Relaxed crystal structures

Cu8Ga7SbO16 (P1), relaxed in r2SCAN:
{"group": "P1", "cell": {"a": 7.351, "b": 8.708, "c": 8.107, "alpha": 77.3, "beta": 114.9, "gamma": 66.85}, "sites": [["Cu", "1a", 0.9867, 0.0813, 0.0388], ["Cu", "1a", 0.0209, 0.193, 0.736], ["Cu", "1a", 0.557, 0.7961, 0.8717], ["Cu", "1a", 0.4825, 0.4209, 1.012], ["Cu", "1a", 0.9728, 0.592, 0.5406], ["Cu", "1a", 0.016, 0.6745, 0.2226], ["Cu", "1a", 0.6243, 0.2984, 0.4053], ["Cu", "1a", 0.4278, 0.976, 0.4285], ["Sb", "1a", 0.8488, 0.8312, 0.796], ["Ga", "1a", 0.0634, 0.8952, 0.4919], ["Ga", "1a", 0.5607, 0.53, 0.6333], ["Ga", "1a", 0.3927, 0.2445, 0.6529], ["Ga", "1a", 0.8844, 0.3438, 0.287], ["Ga", "1a", 0.1045, 0.3638, 1.0188], ["Ga", "1a", 0.569, 0.006, 0.111], ["Ga", "1a", 0.4033, 0.7199, 0.1625], ["O", "1a", 1.085, 0.5695, 1.0494], ["O", "1a", 0.0115, 0.7557, 0.6554], ["O", "1a", 0.5251, 0.3613, 0.778], ["O", "1a", 0.3982, 0.0646, 0.8359], ["O", "1a", 0.8835, 0.4386, 0.7457], ["O", "1a", 0.0822, 0.9048, 0.9374], ["O", "1a", 0.5847, 0.5887, 0.0724], ["O", "1a", 0.3861, 0.7735, 0.5964], ["O", "1a", 0.958, 0.1271, 0.4881], ["O", "1a", 0.0409, 0.2308, 0.1753], ["O", "1a", 0.5298, 0.8484, 0.2667], ["O", "1a", 0.4323, 0.5529, 0.3709], ["O", "1a", 0.8916, 0.9189, 0.2303], ["O", "1a", 0.0686, 0.4196, 0.4395], ["O", "1a", 0.5488, 0.1276, 0.5456], ["O", "1a", 0.4173, 0.2369, 0.0989]]}

CuGaO2 (P21), relaxed in r2SCAN:
{"group": "P2_1", "cell": {"a": 5.483, "b": 5.307, "c": 6.557, "beta": 93.23}, "sites": [["Cu", "2a", 0.0065, 0, 0.1128], ["Cu", "2a", 0.4364, 0.9033, 0.3201], ["Ga", "2a", 0.0869, 0.4388, 0.3851], ["Ga", "2a", 0.4278, 0.9541, 0.8682], ["O", "2a", 0.0491, 0.0923, 0.397], ["O", "2a", 0.1021, 0.0522, 0.8393], ["O", "2a", 0.4096, 0.5333, 0.3676], ["O", "2a", 0.4332, 0.6065, 0.8976]]}

Cu8Ga7BO16 (P1), relaxed in r2SCAN:
{"group": "P1", "cell": {"a": 7.526, "b": 8.285, "c": 8.339, "alpha": 78.6, "beta": 117.39, "gamma": 65.36}, "sites": [["Cu", "1a", 0.9867, 0.0813, 0.0388], ["Cu", "1a", 0.0069, 0.1922, 0.7251], ["Cu", "1a", 0.5673, 0.7579, 0.9283], ["Cu", "1a", 0.4568, 0.3907, 0.9553], ["Cu", "1a", 1.0213, 0.5508, 0.6073], ["Cu", "1a", -0.0189, 0.7154, 0.1884], ["Cu", "1a", 0.5856, 0.2403, 0.4488], ["Cu", "1a", 0.5078, 0.9249, 0.4711], ["B", "1a", 0.9345, 0.8217, 0.8241], ["Ga", "1a", 0.0795, 0.8715, 0.5472], ["Ga", "1a", 0.561, 0.5218, 0.6331], ["Ga", "1a", 0.4479, 0.1881, 0.7033], ["Ga", "1a", 0.9262, 0.3252, 0.3164], ["Ga", "1a", 0.0737, 0.4009, 1.0153], ["Ga", "1a", 0.5597, 0.0072, 0.1463], ["Ga", "1a", 0.4035, 0.6952, 0.1768], ["O", "1a", 0.9592, 0.6625, 0.9699], ["O", "1a", 0.0254, 0.7445, 0.7143], ["O", "1a", 0.5803, 0.3215, 0.8036], ["O", "1a", 0.4252, 0.0402, 0.8815], ["O", "1a", 0.8855, 0.4339, 0.7538], ["O", "1a", 0.0771, 0.8899, 0.9409], ["O", "1a", 0.5963, 0.5392, 0.1151], ["O", "1a", 0.3989, 0.7561, 0.6392], ["O", "1a", 0.9398, 0.1365, 0.4925], ["O", "1a", 0.0416, 0.2416, 0.175], ["O", "1a", 0.5119, 0.8399, 0.2767], ["O", "1a", 0.4216, 0.5328, 0.3782], ["O", "1a", 0.893, 0.8873, 0.2961], ["O", "1a", 0.12, 0.3927, 0.4787], ["O", "1a", 0.6624, 0.0015, 0.6678], ["O", "1a", 0.4065, 0.2583, 0.1374]]}

TlCu7Ga8O16 (P1), relaxed in r2SCAN:
{"group": "P1", "cell": {"a": 7.937, "b": 8.482, "c": 8.796, "alpha": 80.27, "beta": 117.93, "gamma": 62.86}, "sites": [["Tl", "1a", 0.9092, 0.0861, 0.0154], ["Cu", "1a", 0.0037, 0.2107, 0.6544], ["Cu", "1a", 0.5243, 0.831, 0.8092], ["Cu", "1a", 0.4655, 0.4801, 0.9058], ["Cu", "1a", 0.8649, 0.6053, 0.4726], ["Cu", "1a", 0.0267, 0.6897, 0.1752], ["Cu", "1a", 0.5216, 0.318, 0.3168], ["Cu", "1a", 0.3902, 1.0976, 0.3781], ["Ga", "1a", 0.9329, 0.8351, 0.7761], ["Ga", "1a", -0.0661, 0.9476, 0.4202], ["Ga", "1a", 0.4466, 0.6561, 0.4781], ["Ga", "1a", 0.4038, 0.2996, 0.5831], ["Ga", "1a", 0.9305, 0.3417, 0.2938], ["Ga", "1a", -0.0602, 0.4626, 0.922], ["Ga", "1a", 0.4146, 0.1665, -0.0326], ["Ga", "1a", 0.4307, 0.782, 0.0859], ["O", "1a", 1.0363, 0.6183, 0.9824], ["O", "1a", -0.0284, 0.7659, 0.6029], ["O", "1a", 0.4238, 0.3168, 0.7963], ["O", "1a", 0.5349, -0.0915, 1.002], ["O", "1a", 1.0896, 0.3009, 0.8447], ["O", "1a", 0.1106, 0.9247, 0.8761], ["O", "1a", 0.5973, 0.5239, 0.1189], ["O", "1a", 0.6084, 0.6362, 0.7223], ["O", "1a", 1.0219, 0.1132, 0.477], ["O", "1a", 0.0529, 0.2738, 0.157], ["O", "1a", 0.5031, 0.7688, 0.3255], ["O", "1a", 0.5294, 0.4038, 0.5052], ["O", "1a", 1.1177, 0.7967, 0.355], ["O", "1a", 0.0684, 0.4602, 0.3986], ["O", "1a", 0.6001, 0.0258, 0.6487], ["O", "1a", 0.5994, 0.1412, 0.2116]]}

Cu8InGa7O16 (P1), relaxed in r2SCAN:
{"group": "P1", "cell": {"a": 7.595, "b": 8.678, "c": 8.203, "alpha": 76.37, "beta": 114.65, "gamma": 65.07}, "sites": [["Cu", "1a", 0.9867, 0.0813, 0.0388], ["Cu", "1a", 0.0104, 0.1858, 0.726], ["Cu", "1a", 0.6149, 0.7961, 0.8916], ["Cu", "1a", 0.4329, 0.472, 0.934], ["Cu", "1a", 0.9632, 0.6009, 0.5233], ["Cu", "1a", 0.0023, 0.696, 0.2118], ["Cu", "1a", 0.4767, 0.3466, 0.2804], ["Cu", "1a", 0.4377, 0.9625, 0.4846], ["In", "1a", 0.8711, 0.8569, 0.7703], ["Ga", "1a", 0.0596, 0.9074, 0.4783], ["Ga", "1a", 0.5518, 0.5271, 0.6061], ["Ga", "1a", 0.3855, 0.2462, 0.6442], ["Ga", "1a", 0.8874, 0.3479, 0.2795], ["Ga", "1a", 0.0621, 0.3781, 0.9898], ["Ga", "1a", 0.5601, 0.0221, 0.1098], ["Ga", "1a", 0.4183, 0.7311, 0.1583], ["O", "1a", 0.9554, 0.6077, 0.9997], ["O", "1a", 0.0544, 0.7355, 0.6567], ["O", "1a", 0.522, 0.3593, 0.7598], ["O", "1a", 0.4101, 0.0606, 0.8414], ["O", "1a", 0.8664, 0.4424, 0.7186], ["O", "1a", 0.1, 0.9204, 0.9326], ["O", "1a", 0.5872, 0.5874, 0.0719], ["O", "1a", 0.3735, 0.7784, 0.5631], ["O", "1a", 0.9288, 0.1462, 0.4697], ["O", "1a", 0.0357, 0.2297, 0.1699], ["O", "1a", 0.5516, 0.8444, 0.2747], ["O", "1a", 0.4245, 0.5549, 0.3444], ["O", "1a", 0.8717, 0.9447, 0.2158], ["O", "1a", 0.0636, 0.4234, 0.4267], ["O", "1a", 0.5328, 0.1313, 0.5289], ["O", "1a", 0.3754, 0.2679, 0.0748]]}

AgCu7Ga8O16 (P1), relaxed in r2SCAN:
{"group": "P1", "cell": {"a": 7.805, "b": 8.45, "c": 8.571, "alpha": 77.96, "beta": 115.66, "gamma": 63.16}, "sites": [["Ag", "1a", 0.9365, 0.0878, 0.0465], ["Cu", "1a", 0.0063, 0.1972, 0.6761], ["Cu", "1a", 0.4935, 0.843, 0.7761], ["Cu", "1a", 0.5137, 0.463, 0.9188], ["Cu", "1a", 0.9794, 0.5797, 0.5548], ["Cu", "1a", 0.0003, 0.71, 0.165], ["Cu", "1a", 0.5038, 0.3321, 0.2862], ["Cu", "1a", 0.5017, 0.9702, 0.4184], ["Ga", "1a", 0.9294, 0.848, 0.7814], ["Ga", "1a", 0.0794, 0.8867, 0.4937], ["Ga", "1a", 0.5761, 0.5229, 0.5994], ["Ga", "1a", 0.4174, 0.2268, 0.6532], ["Ga", "1a", 0.9355, 0.3411, 0.2878], ["Ga", "1a", 0.0804, 0.394, 0.9881], ["Ga", "1a", 0.5731, 0.0152, 0.1087], ["Ga", "1a", 0.4219, 0.7233, 0.149], ["O", "1a", 0.9452, 0.6554, 0.9513], ["O", "1a", 0.0672, 0.7309, 0.6692], ["O", "1a", 0.5249, 0.3686, 0.7365], ["O", "1a", 0.462, 0.0424, 0.8586], ["O", "1a", 0.9002, 0.4101, 0.7462], ["O", "1a", 0.1136, 0.9199, 0.9156], ["O", "1a", 0.6142, 0.5645, 0.0893], ["O", "1a", 0.3892, 0.7758, 0.5723], ["O", "1a", 0.9404, 0.1504, 0.4506], ["O", "1a", 0.0955, 0.2367, 0.1857], ["O", "1a", 0.5375, 0.8525, 0.2527], ["O", "1a", 0.4503, 0.5495, 0.3491], ["O", "1a", 0.8999, 0.8947, 0.2581], ["O", "1a", 0.0951, 0.4202, 0.4399], ["O", "1a", 0.6074, 0.0751, 0.5879], ["O", "1a", 0.3947, 0.2733, 0.0732]]}

NaCu7Ga8O16 (P1), relaxed in r2SCAN:
{"group": "P1", "cell": {"a": 7.709, "b": 8.516, "c": 8.45, "alpha": 76.79, "beta": 115.24, "gamma": 63.97}, "sites": [["Na", "1a", 0.939, 0.1, 0.0279], ["Cu", "1a", 0.0088, 0.1939, 0.677], ["Cu", "1a", 0.5018, 0.8337, 0.7815], ["Cu", "1a", 0.4775, 0.4709, 0.9187], ["Cu", "1a", 0.9928, 0.5821, 0.5442], ["Cu", "1a", 0.009, 0.6926, 0.1797], ["Cu", "1a", 0.5072, 0.3307, 0.287], ["Cu", "1a", 0.4907, 0.9699, 0.4201], ["Ga", "1a", 0.9274, 0.8464, 0.7799], ["Ga", "1a", 0.0769, 0.8927, 0.4831], ["Ga", "1a", 0.576, 0.5176, 0.6039], ["Ga", "1a", 0.4219, 0.2248, 0.653], ["Ga", "1a", 0.9298, 0.3453, 0.2812], ["Ga", "1a", 0.0829, 0.3929, 0.9878], ["Ga", "1a", 0.5774, 0.0144, 0.1078], ["Ga", "1a", 0.4254, 0.7222, 0.1485], ["O", "1a", 0.9416, 0.6512, 0.9499], ["O", "1a", 0.059, 0.736, 0.6597], ["O", "1a", 0.5425, 0.3518, 0.7552], ["O", "1a", 0.456, 0.0407, 0.854], ["O", "1a", 0.903, 0.3983, 0.7515], ["O", "1a", 0.1114, 0.9153, 0.9198], ["O", "1a", 0.6116, 0.5732, 0.0806], ["O", "1a", 0.3931, 0.7707, 0.5709], ["O", "1a", 0.9403, 0.1497, 0.4484], ["O", "1a", 0.0897, 0.2341, 0.1824], ["O", "1a", 0.5411, 0.8505, 0.2557], ["O", "1a", 0.4479, 0.5472, 0.3489], ["O", "1a", 0.8981, 0.9151, 0.2348], ["O", "1a", 0.0985, 0.4214, 0.433], ["O", "1a", 0.6079, 0.0783, 0.5832], ["O", "1a", 0.3984, 0.2717, 0.0703]]}

Cu8Ga7AlO16 (P1), relaxed in r2SCAN:
{"group": "P1", "cell": {"a": 7.561, "b": 8.583, "c": 8.187, "alpha": 76.85, "beta": 114.14, "gamma": 63.53}, "sites": [["Cu", "1a", 0.9867, 0.0813, 0.0388], ["Cu", "1a", 0.0386, 0.1578, 0.742], ["Cu", "1a", 0.5036, 0.8258, 0.7968], ["Cu", "1a", 0.471, 0.4468, 0.9529], ["Cu", "1a", 0.996, 0.5812, 0.5448], ["Cu", "1a", 0.0326, 0.6658, 0.2254], ["Cu", "1a", 0.5144, 0.318, 0.3028], ["Cu", "1a", 0.4729, 0.9547, 0.4443], ["Al", "1a", 0.9231, 0.835, 0.7908], ["Ga", "1a", 0.0715, 0.8949, 0.4874], ["Ga", "1a", 0.5843, 0.5045, 0.6216], ["Ga", "1a", 0.4315, 0.2148, 0.6675], ["Ga", "1a", 0.9207, 0.3368, 0.2899], ["Ga", "1a", 0.0722, 0.3962, 0.9844], ["Ga", "1a", 0.5842, 0.0023, 0.1225], ["Ga", "1a", 0.426, 0.7155, 0.1639], ["O", "1a", 0.9477, 0.6457, 0.9623], ["O", "1a", 0.0461, 0.7411, 0.6635], ["O", "1a", 0.5613, 0.3329, 0.78], ["O", "1a", 0.4409, 0.04, 0.8591], ["O", "1a", 0.8968, 0.4272, 0.7258], ["O", "1a", 0.1005, 0.8988, 0.9366], ["O", "1a", 0.6079, 0.5729, 0.083], ["O", "1a", 0.3968, 0.758, 0.586], ["O", "1a", 0.9403, 0.1441, 0.4689], ["O", "1a", 0.0581, 0.2331, 0.1639], ["O", "1a", 0.5539, 0.8346, 0.2763], ["O", "1a", 0.4445, 0.537, 0.36], ["O", "1a", 0.8964, 0.9261, 0.2283], ["O", "1a", 0.1068, 0.405, 0.4399], ["O", "1a", 0.6213, 0.0588, 0.6007], ["O", "1a", 0.3988, 0.258, 0.0847]]}

LiCu7Ga8O16 (P1), relaxed in r2SCAN:
{"group": "P1", "cell": {"a": 7.599, "b": 8.398, "c": 8.373, "alpha": 77.47, "beta": 114.2, "gamma": 62.59}, "sites": [["Li", "1a", 0.915, 0.1018, 0.0268], ["Cu", "1a", 0.0667, 0.1027, 0.7142], ["Cu", "1a", 0.4958, 0.829, 0.7808], ["Cu", "1a", 0.4472, 0.4722, 0.9323], ["Cu", "1a", 0.9331, 0.5936, 0.5774], ["Cu", "1a", 0.0659, 0.6102, 0.2148], ["Cu", "1a", 0.4965, 0.3298, 0.279], ["Cu", "1a", 0.4965, 0.9612, 0.4244], ["Ga", "1a", 0.9272, 0.8493, 0.7767], ["Ga", "1a", 0.0717, 0.8994, 0.4649], ["Ga", "1a", 0.5863, 0.5018, 0.6114], ["Ga", "1a", 0.4179, 0.2282, 0.6564], ["Ga", "1a", 0.9278, 0.3522, 0.2726], ["Ga", "1a", 0.0708, 0.39, 0.9734], ["Ga", "1a", 0.5949, 0.0007, 0.11], ["Ga", "1a", 0.4201, 0.7225, 0.1532], ["O", "1a", 0.9309, 0.6559, 0.938], ["O", "1a", 0.0663, 0.7393, 0.6524], ["O", "1a", 0.5677, 0.3324, 0.7751], ["O", "1a", 0.4493, 0.0412, 0.8522], ["O", "1a", 0.9092, 0.3967, 0.7297], ["O", "1a", 0.0921, 0.9248, 0.9389], ["O", "1a", 0.6034, 0.5837, 0.0703], ["O", "1a", 0.399, 0.7665, 0.5681], ["O", "1a", 0.9273, 0.1625, 0.4341], ["O", "1a", 0.0552, 0.2319, 0.1494], ["O", "1a", 0.5545, 0.8411, 0.2592], ["O", "1a", 0.4493, 0.541, 0.3532], ["O", "1a", 0.9077, 0.9157, 0.2196], ["O", "1a", 0.0934, 0.4269, 0.4364], ["O", "1a", 0.6024, 0.081, 0.5773], ["O", "1a", 0.3953, 0.2666, 0.0656]]}

BiCu8Ga7O16 (P1), relaxed in r2SCAN:
{"group": "P1", "cell": {"a": 8.053, "b": 8.383, "c": 8.449, "alpha": 78.55, "beta": 115.32, "gamma": 62.09}, "sites": [["Cu", "1a", 0.9867, 0.0813, 0.0388], ["Cu", "1a", 0.1115, 0.1284, 0.7241], ["Cu", "1a", 0.5546, 0.8627, 0.8128], ["Cu", "1a", 0.4358, 0.6311, 0.8906], ["Cu", "1a", 0.9796, 0.6433, 0.596], ["Cu", "1a", 0.0251, 0.7424, 0.181], ["Cu", "1a", 0.4628, 0.4429, 0.2408], ["Cu", "1a", 0.4851, 1.02, 0.4721], ["Bi", "1a", 0.9456, 0.8833, 0.7877], ["Ga", "1a", 0.1185, 0.9497, 0.4618], ["Ga", "1a", 0.6261, 0.5539, 0.6132], ["Ga", "1a", 0.438, 0.3052, 0.6508], ["Ga", "1a", 0.9737, 0.3997, 0.2955], ["Ga", "1a", 0.1003, 0.4002, 0.9989], ["Ga", "1a", 0.604, 0.0826, 0.1091], ["Ga", "1a", 0.4966, 0.7875, 0.1858], ["O", "1a", 0.9368, 0.6605, 0.9831], ["O", "1a", 0.1516, 0.7506, 0.6422], ["O", "1a", 0.6095, 0.3888, 0.7719], ["O", "1a", 0.4952, 0.1063, 0.8573], ["O", "1a", 0.9237, 0.4752, 0.7286], ["O", "1a", 0.2032, 1.0351, 0.983], ["O", "1a", 0.6564, 0.6257, 0.1022], ["O", "1a", 0.4282, 0.8277, 0.5576], ["O", "1a", 0.986, 0.2006, 0.4571], ["O", "1a", 0.1078, 0.2483, 0.1951], ["O", "1a", 0.6513, 0.8828, 0.3031], ["O", "1a", 0.4987, 0.6054, 0.352], ["O", "1a", 0.9103, 0.9948, 0.2126], ["O", "1a", 0.1191, 0.4928, 0.4389], ["O", "1a", 0.5824, 0.1799, 0.5377], ["O", "1a", 0.3895, 0.3305, 0.0767]]}
